Relaxed structures: SrB2PbS6

In SrB2PbS6, a fraction x of the Pb atoms was replaced by Sn. Every composition used one cell of 20 atoms with 2 of these sites, and the atoms and the lattice relaxed.

SrB2PbS6 (P-1), relaxed in PBEsol (VASP):
{"group": "P-1", "cell": {"a": 6.165, "b": 6.176, "c": 7.939, "alpha": 67.15, "beta": 67.25, "gamma": 60.12}, "sites": [["B", "2i", 0.2368, 0.2371, 0.2894], ["Pb", "1h", 0.5, 0.5, 0.5], ["S", "2i", 0.051, 0.7605, 0.7211], ["S", "2i", 0.2373, 0.533, 0.28], ["S", "2i", 0.4677, 0.0495, 0.7209], ["Sr", "1a", 0, 0, 0]]}

SrB2SnS6 (P-1), relaxed in PBEsol (VASP):
{"group": "P-1", "cell": {"a": 6.062, "b": 6.069, "c": 7.8, "alpha": 90.1, "beta": 112.78, "gamma": 119.96}, "sites": [["B", "2i", 0.4666, 0.2333, 0.7006], ["S", "2i", 0.1855, 0.251, 0.7156], ["S", "2i", 0.2203, 0.4707, 0.2846], ["S", "2i", 0.4644, 0.9352, 0.7161], ["Sn", "1g", 0, 0.5, 0.5], ["Sr", "1a", 0, 0, 0]]}
